Relaxed structures: Ni(001) on WO3(001) (monoclinic tungsten trioxide structure)

The metal film is strained to fit the substrate, and the learned potential PET-MAD placed it. DFT then relaxed the substrate's upper half and the film's two nearest planes, with the rest of the film rigid.

The substrate's slab alone (48 O and 16 W atoms), relaxed in r2SCAN+rVV10:
64
Lattice="7.2767 0 0 0 7.4324 0 0 0 33.4584" pbc="T T F"
O 5.544 0.292 5.5
O 2.495 3.862 5.516
O 0.443 0.199 7.166
W 5.81 0.164 7.158
O 0.349 3.53 7.195
W 2.249 3.606 7.164
O 2.436 1.771 7.266
O 6.014 5.604 7.262
O 5.695 1.956 7.661
O 1.993 5.554 7.687
O 4.001 7.247 7.718
O 4.058 3.915 7.767
W 5.916 3.893 7.898
W 2.147 7.356 7.901
O 1.942 3.378 9.484
O 6.154 7.291 9.467
O 1.895 0.189 9.588
O 6.216 4.09 9.584
W 5.929 0.155 11.164
O 4.07 0.284 11.188
O 6.212 1.935 11.239
W 2.243 3.537 11.184
O 4.108 3.466 11.165
O 2.493 5.518 11.187
O 2.046 1.812 11.741
O 5.605 5.664 11.728
W 2.287 7.246 11.736
W 5.888 3.876 11.767
O 0.48 4.001 11.773
O 0.415 7.172 11.783
O 5.633 3.509 13.427
O 2.609 7.055 13.41
O 5.634 0.377 13.523
O 2.61 3.924 13.506
W 5.958 0.188 15.197
O 0.552 0.26 15.15
O 2.639 1.768 15.204
O 0.488 3.431 15.16
W 2.36 3.556 15.167
O 6.197 5.62 15.189
O 5.752 1.914 15.747
W 6.005 3.897 15.747
O 2.032 5.497 15.695
O 4.174 7.148 15.744
O 4.136 3.966 15.768
W 2.316 7.276 15.769
O 2.029 3.341 17.349
O 6.351 7.241 17.345
O 6.305 4.06 17.448
O 2.091 0.141 17.466
W 6.101 0.081 19.031
W 2.331 3.537 19.035
O 4.246 0.188 19.218
O 6.256 1.882 19.237
O 4.19 3.521 19.162
O 2.552 5.477 19.276
O 2.234 1.829 19.67
O 0.621 3.906 19.738
O 5.811 5.665 19.672
W 5.997 3.833 19.767
O 0.527 7.236 19.767
W 2.439 7.266 19.776
O 5.75 3.564 21.413
O 2.704 7.142 21.435

The strained film alone (36 Ni atoms), relaxed in r2SCAN+rVV10:
36
Lattice="7.2767 0 0 0 7.4324 0 0 0 33.4584" pbc="T T F"
Ni 2.28 0.591 23.547
Ni 4.706 0.591 23.547
Ni 7.131 0.591 23.547
Ni 2.28 3.069 23.547
Ni 4.706 3.069 23.547
Ni 7.131 3.069 23.547
Ni 2.28 5.546 23.547
Ni 4.706 5.546 23.547
Ni 7.131 5.546 23.547
Ni 1.068 1.83 25.219
Ni 3.493 1.83 25.219
Ni 5.919 1.83 25.219
Ni 1.068 4.307 25.219
Ni 3.493 4.307 25.219
Ni 5.919 4.307 25.219
Ni 1.068 6.785 25.219
Ni 3.493 6.785 25.219
Ni 5.919 6.785 25.219
Ni 2.28 0.59 26.983
Ni 4.705 0.59 26.983
Ni 7.131 0.59 26.983
Ni 2.28 3.068 26.983
Ni 4.705 3.068 26.983
Ni 7.131 3.068 26.983
Ni 2.28 5.545 26.983
Ni 4.705 5.545 26.983
Ni 7.131 5.545 26.983
Ni 1.067 1.829 28.717
Ni 3.492 1.829 28.717
Ni 5.918 1.829 28.717
Ni 1.067 4.306 28.717
Ni 3.492 4.306 28.717
Ni 5.918 4.306 28.717
Ni 1.067 6.784 28.717
Ni 3.492 6.784 28.717
Ni 5.918 6.784 28.717
